Relaxed structures from a DFT study of these cases:
- a full inhibitor layer of methoxytrimethylsilane (bound by SiMe3(OMe) + H* → SiC3H9* + CH4O) on methylated amorphous SiO2 (a model of SiOCH), with 2.8 Si-CH3 and 1.4 OH per nm²
- an inhibitor layer of methoxytrimethylsilane (bound by SiMe3(OMe) + H* → SiC3H9* + CH4O) on methylated amorphous SiO2 (a model of SiOCH), with 2.8 Si-CH3 and 1.4 OH per nm²

They can include metastable forms and reference structures, such as a clean host or a free molecule. Learned potentials proposed many of the starting structures, and made any amorphous part.

A slab (C4H20O56Si29), relaxed in r2SCAN+rVV10 with the first 34 atoms held:
109
Lattice="12.0481 0 0 -0.1842 12.0409 0 0 0 27.5" pbc="T T F"
H 6.495 8.504 6
H 1.397 2.37 6.221
H 5.891 4.253 6.189
H 11.44 11.547 6.235
O 0.269 11.591 6.618
O 0.771 2.226 6.933
O 8.161 3.645 7.092
H 10.633 4.226 7.212
Si 6.606 3.958 7.436
Si 6.571 8.685 7.449
Si 0.771 0.764 7.654
O 7.192 10.182 7.743
H 2.94 4.14 7.884
Si 9.444 3.98 8.027
O 5.941 2.668 8.148
O 7.549 7.546 8.092
O 5.076 8.57 8.086
O 2.237 0.405 8.21
O 6.488 5.182 8.481
O 9.145 0.083 8.704
O 11.695 0.874 8.784
O 9.067 5.368 8.81
O 3.884 10.753 8.875
O 9.703 2.679 8.951
Si 7.654 6.183 8.968
Si 7.948 10.878 9
Si 3.326 0.06 9.347
Si 10.2 1.178 9.301
Si 4.285 9.267 9.312
O 8.806 9.659 9.647
O 2.968 8.441 9.835
O 6.863 11.426 10.101
O 5.329 9.28 10.562
O 2.308 11.819 10.685
Si 3.013 4.297 9.331
O 3.007 5.892 9.469
O 4.472 1.164 9.663
Si 5.366 2.515 9.669
O 4.382 3.745 9.989
O 1.801 3.594 10.151
O 7.307 6.465 10.517
Si 2.849 7.024 10.58
O 6.538 2.63 10.805
O 10.325 1.085 10.904
Si 9.202 9.484 11.213
O 1.407 6.794 11.292
O 10.68 10.034 11.482
O 11.729 3.253 11.551
O 4.137 7.031 11.58
Si 1.301 3.313 11.668
O 9.02 7.971 11.719
Si 7.091 11.468 11.715
Si 10.467 2.327 11.933
O 9.042 3.153 11.875
Si 4.969 8.4 11.917
Si 7.576 2.415 12.035
Si 7.676 7.093 11.952
Si 2.01 0.293 12.133
O 7.929 0.849 12.061
O 8.179 10.357 12.098
O 1.972 1.927 12.217
O 0.32 11.831 12.342
O 6.41 7.967 12.516
O 1.69 4.573 12.642
O 5.862 11.263 12.743
Si 1.159 6.12 12.754
Si 11.436 10.604 12.788
O 3.972 9.245 12.865
O 8.004 5.966 13.035
O 0.272 9.351 13.29
O 2.741 11.616 13.262
O 10.76 1.804 13.421
O 11.7 6.123 13.359
O 7.061 2.767 13.532
H 9.205 3.889 13.741
O 1.934 7.169 13.742
O 10.418 11.239 13.899
Si 3.356 10.275 13.956
Si 1.135 8.473 14.349
Si 5.962 11.251 14.41
Si 10.295 0.696 14.507
O 9.164 4.278 14.625
Si 8.5 5.772 14.577
H 7.072 9.129 14.714
H 8.281 10.404 14.731
O 8.752 1.015 14.823
O 6.204 0.737 14.92
Si 7.358 1.873 14.904
Si 11.302 6.473 14.941
O 2.261 9.5 14.88
O 4.533 10.705 14.949
O 9.713 6.804 14.959
C 7.277 10.145 15.055
H 6.225 5.478 15.43
O 0.063 7.847 15.385
C 7.099 6.058 15.729
H 6.824 7.115 15.704
H 11.428 4.157 15.761
O 11.086 0.887 15.905
H 11.966 0.519 15.995
H 0.881 5.056 16.065
C 11.838 5.119 16.063
H 7.244 10.154 16.148
C 7.222 2.777 16.492
H 6.311 3.373 16.539
H 8.08 3.413 16.691
H 7.351 5.806 16.759
H 11.521 5.322 17.088
H 7.16 2.019 17.277
